Relaxed structures: C2/c Ba2ZnO3(001) on F-43m InP(100)

2 cells of Ba2ZnO3(001) on 4 of InP(100), with [100] along [001]; the film is strained by +3.9% and +1.4% in the plane and −1.9% along its normal. The learned potential PET-MAD placed the film on the substrate, for up to three pairs of terminations. DFT then relaxed up to 6 Å on each side of the interface, with the rest of the substrate held and the rest of the film rigid, and the same atoms of each slab alone.

The interface (24 Ba, 32 In, 36 O, 32 P and 12 Zn atoms), relaxed in r2SCAN+rVV10:
136
Lattice="4.162 4.162 0 -8.3241 8.3241 0 0 0 53.76" pbc="T T F"
In -0.001 0.005 6.549
In -4.163 4.167 6.549
P 0.001 2.387 6.757
P 0.001 5.946 6.755
P -4.161 6.549 6.757
P -4.161 10.108 6.755
In -2.08 6.242 8.31
In 2.078 6.243 8.311
In -6.242 10.404 8.31
In -2.084 10.405 8.311
P -2.088 4.161 9.798
P 2.088 4.16 9.798
P -6.25 8.323 9.798
P -2.074 8.322 9.798
In 0 0 11.261
In -4.162 4.162 11.261
In 0 4.162 11.261
In -4.162 8.324 11.261
P 0 2.081 12.733
P -4.162 6.243 12.733
P 0 6.243 12.733
P -4.162 10.405 12.733
In -2.081 2.081 14.204
In 2.081 2.081 14.204
In -6.243 6.243 14.204
In -2.081 6.243 14.204
P -2.081 4.162 15.676
P 2.081 4.162 15.676
P -6.243 8.324 15.676
P -2.081 8.324 15.676
In 0 0 17.148
In -4.162 4.162 17.148
In 0 4.162 17.148
In -4.162 8.324 17.148
P 0 2.081 18.619
P -4.162 6.243 18.619
P 0 6.243 18.619
P -4.162 10.405 18.619
In -2.081 2.081 20.091
In 2.081 2.081 20.091
In -6.243 6.243 20.091
In -2.081 6.243 20.091
P -2.081 4.162 21.562
P 2.081 4.162 21.562
P -6.243 8.324 21.562
P -2.081 8.324 21.562
In 0 0 23.034
In -4.162 4.162 23.034
In 0 4.162 23.034
In -4.162 8.324 23.034
P 0.053 2.088 24.491
P 0.068 6.238 24.488
P -4.209 6.256 24.511
P -4.233 10.389 24.516
In -2.053 6.284 25.879
In -1.983 2.103 25.973
In -2.173 10.362 25.987
In 2.044 2.11 26.086
P -2.258 4.216 27.401
P -1.835 8.287 27.522
P 2.372 4.217 27.59
P -6.598 8.281 27.572
In -4.218 7.908 28.019
In 0.046 4.74 28.181
O -0.242 5.699 30.024
O -4.225 8.158 30.082
Ba -4.317 10.672 30.128
Ba -2.429 3.858 30.561
Ba -1.91 7.577 31.051
O 2.572 4.04 31.347
Ba 0.524 1.359 31.535
Zn 0.872 4.967 31.455
O -3.805 5.708 31.478
Zn -5.153 7.219 31.499
O -2.676 10.625 32.181
O -0.344 3.7 32.379
O -5.342 9.04 32.539
O 0.986 6.603 32.638
Zn -3.562 9.232 33.427
Zn -1.497 2.708 33.624
Ba 2.41 3.228 33.792
Ba -4.07 5.034 33.829
O -2.239 7.791 33.8
O -0.19 1.23 34.018
Ba -0.363 5.67 34.644
Ba -6.428 7.883 34.67
O -2.14 3.762 35.207
O -4.221 10.005 35.207
O 1.348 4.067 35.975
O -4.895 6.148 35.975
Ba -0.57 1.991 36.517
Ba -2.651 8.234 36.517
O -0.544 6.522 37.237
O -6.787 8.603 37.237
Ba -3.152 4.537 37.467
Ba -5.233 10.78 37.467
Zn 0.634 4.94 37.599
Zn -5.609 7.021 37.599
O -0.566 3.779 38.65
O 2.314 5.078 38.672
O -3.929 7.159 38.672
O -2.647 10.022 38.65
Zn -1.719 2.594 39.731
Zn -3.8 8.837 39.731
Ba -1.305 6.4 39.864
Ba -7.548 8.481 39.864
O -3.323 3.734 40.092
O -5.404 9.977 40.092
Ba 1.216 3.787 40.812
Ba -5.027 5.868 40.812
O -0.774 1.942 41.345
O -2.855 8.185 41.345
O -0.564 5.343 42.128
O -6.807 7.424 42.128
Ba -2.545 3.478 42.693
Ba -4.626 9.721 42.693
O 1.979 3.496 43.384
O -4.264 5.577 43.384
Ba -0.032 0.903 43.577
Ba -2.113 7.146 43.577
Zn 0.383 4.7 43.756
Zn -5.86 6.781 43.756
O 0.512 6.366 44.824
O -5.731 8.447 44.824
O -0.731 3.533 44.865
O -2.812 9.776 44.865
Zn -1.924 2.352 45.975
Ba 1.817 2.764 45.955
Ba -4.426 4.845 45.955
Zn -4.005 8.595 45.975
O 3.366 4.873 46.14
O -2.877 6.954 46.14
Ba -0.967 5.421 46.916
Ba -7.21 7.502 46.916
O -2.644 3.631 47.217
O -4.725 9.874 47.217

The strained slab of C2/c Ba2ZnO3(001) alone (24 Ba, 36 O and 12 Zn atoms), relaxed in r2SCAN+rVV10:
72
Lattice="4.162 4.162 0 -8.3241 8.3241 0 0 0 30.24" pbc="T T F"
O -0.396 5.87 6.57
O -6.641 7.952 6.572
Ba -2.192 4.18 6.879
Ba -4.274 10.421 6.88
O -3.713 6.088 7.65
O 2.529 4.006 7.65
Ba 0.469 1.406 7.85
Zn 0.892 5.145 7.803
Zn -5.351 7.226 7.803
Ba -1.609 7.649 7.851
O -0.284 3.963 8.938
O 1.048 6.885 8.948
O -5.195 8.966 8.95
O -2.363 10.204 8.939
Zn -1.455 2.837 10.034
Zn -3.536 9.079 10.034
Ba 2.341 3.257 10.208
Ba -3.902 5.34 10.208
O -0.234 1.244 10.4
O -2.315 7.487 10.4
Ba -0.229 5.777 11.094
Ba -6.473 7.858 11.094
O -2.136 3.758 11.663
O -4.217 10.001 11.663
O 1.352 4.063 12.431
O -4.891 6.144 12.431
Ba -0.566 1.987 12.973
Ba -2.647 8.23 12.973
O -0.54 6.518 13.693
O -6.783 8.599 13.693
Ba -3.148 4.533 13.922
Ba -5.229 10.776 13.922
Zn 0.638 4.936 14.055
Zn -5.605 7.017 14.055
O -0.562 3.775 15.106
O 2.318 5.074 15.128
O -3.925 7.155 15.128
O -2.644 10.018 15.106
Zn -1.715 2.59 16.186
Zn -3.796 8.833 16.186
Ba -1.301 6.396 16.32
Ba -7.544 8.477 16.32
O -3.319 3.73 16.548
O -5.4 9.973 16.548
Ba 1.22 3.783 17.268
Ba -5.023 5.864 17.268
O -0.77 1.938 17.801
O -2.851 8.181 17.801
O -0.56 5.339 18.584
O -6.803 7.42 18.584
Ba -2.541 3.474 19.149
Ba -4.622 9.717 19.149
O 1.983 3.492 19.839
O -4.261 5.573 19.839
Ba -0.028 0.899 20.032
Ba -2.109 7.142 20.032
Zn 0.387 4.696 20.211
Zn -5.856 6.777 20.211
O -0.727 3.529 21.321
O 0.516 6.362 21.279
O -5.727 8.443 21.279
O -2.808 9.772 21.321
Zn -1.92 2.348 22.431
Ba 1.821 2.76 22.411
Ba -4.422 4.841 22.411
Zn -4.001 8.591 22.431
O 3.37 4.869 22.596
O -2.873 6.95 22.596
Ba -0.963 5.417 23.372
Ba -7.206 7.498 23.372
O -2.64 3.627 23.672
O -4.721 9.87 23.672

The interface (24 Ba, 32 In, 36 O, 32 P and 12 Zn atoms), relaxed in r2SCAN+rVV10:
136
Lattice="4.162 4.162 0 -8.3241 8.3241 0 0 0 56" pbc="T T F"
P 0.004 6.188 6.932
P -4.158 10.35 6.932
In -1.606 6.25 8.754
In 1.603 6.253 8.765
In -5.768 10.412 8.754
In -2.56 10.415 8.765
P -2.086 4.17 10.166
P 2.081 4.167 10.162
P -6.248 8.332 10.166
P -2.081 8.329 10.162
In -0.003 0.025 11.661
In -0.002 4.137 11.657
In -4.165 4.187 11.661
In -4.164 8.3 11.657
P 0 2.081 13.125
P -4.162 6.243 13.125
P 0 6.243 13.125
P -4.162 10.405 13.125
In -2.081 2.081 14.597
In 2.081 2.081 14.597
In -6.243 6.243 14.597
In -2.081 6.243 14.597
P -2.081 4.162 16.068
P 2.081 4.162 16.068
P -6.243 8.324 16.068
P -2.081 8.324 16.068
In 0 0 17.54
In -4.162 4.162 17.54
In 0 4.162 17.54
In -4.162 8.324 17.54
P 0 2.081 19.011
P -4.162 6.243 19.011
P 0 6.243 19.011
P -4.162 10.405 19.011
In -2.081 2.081 20.483
In 2.081 2.081 20.483
In -6.243 6.243 20.483
In -2.081 6.243 20.483
P -2.081 4.162 21.954
P 2.081 4.162 21.954
P -6.243 8.324 21.954
P -2.081 8.324 21.954
In 0 0 23.426
In -4.162 4.162 23.426
In 0 4.162 23.426
In -4.162 8.324 23.426
P 0 2.081 24.897
P -4.162 6.243 24.897
P 0 6.243 24.897
P -4.162 10.405 24.897
In -6.25 10.366 26.297
In -2.122 2.143 26.377
In -6.194 6.2 26.377
In -2.079 6.229 26.458
P -6.223 8.325 27.743
P 2.078 4.154 27.774
P -2.04 8.332 27.921
P -2.211 4.15 28.053
In 0.022 3.357 28.92
In -4.142 11.878 29.102
In -4.208 8.803 29.278
In -4.365 4.521 29.694
P 0.018 1.6 30.724
P -4.359 6.78 30.808
O 1.47 1.562 31.489
O 0.072 7.537 31.506
Ba -1.614 5.399 32.028
Ba -3.34 11.583 32.373
O 0.327 4.019 33.147
Ba 1.841 6.04 33.134
Zn -0.598 8.46 33.153
Zn 1.439 2.444 33.281
Ba -4.047 8.163 33.417
O -1.959 9.806 33.365
O -1.593 6.981 34.166
O -5.119 10.755 34.21
O -3.047 4.348 34.265
O 0.508 1.038 34.364
Zn 3.413 4.086 35.372
Zn -2.805 6.005 35.361
Ba -0.411 3.688 35.582
O 1.868 5.285 35.785
O -4.313 7.31 35.817
Ba -2.366 10.046 35.772
Ba 0.07 7.282 36.449
Ba -6.125 9.505 36.485
O -1.915 5.413 37.049
O -3.996 11.656 37.049
O 0.471 2.657 37.817
O -1.61 8.9 37.817
Ba 2.557 4.902 38.359
Ba -3.686 6.983 38.359
O 0.845 7.009 39.079
O -5.398 9.09 39.079
Ba -1.14 4.4 39.308
Ba -3.221 10.643 39.308
Zn 1.344 1.944 39.441
Zn -0.737 8.187 39.441
O 0.183 0.743 40.492
O 1.482 3.624 40.514
O -4.761 5.705 40.514
O -1.898 6.986 40.492
Zn 3.16 3.753 41.573
Zn -3.083 5.833 41.573
Ba 0.723 6.248 41.706
Ba -5.52 8.329 41.706
O -1.943 4.229 41.934
O -4.024 10.472 41.934
Ba 0.191 2.526 42.654
Ba -1.89 8.769 42.654
O 2.508 4.697 43.187
O -3.735 6.779 43.187
O -0.334 6.989 43.97
O -6.577 9.07 43.97
Ba -2.199 5.007 44.535
Ba -4.28 11.25 44.535
O -0.1 3.288 45.225
O -2.181 9.531 45.225
Ba 1.469 5.439 45.418
Ba -4.774 7.521 45.418
Zn 1.104 1.692 45.598
Zn -0.977 7.936 45.598
O -0.063 0.578 46.707
O -3.473 3.902 46.666
O -2.144 6.821 46.707
O -5.554 10.146 46.666
Ba -0.832 3.127 47.797
Zn 2.918 3.548 47.817
Zn -3.325 5.629 47.817
Ba -2.913 9.37 47.797
O 1.277 4.676 47.982
O -4.966 6.757 47.982
Ba -0.256 6.586 48.758
Ba -6.499 8.667 48.758
O -2.046 4.908 49.059
O -4.127 11.151 49.059
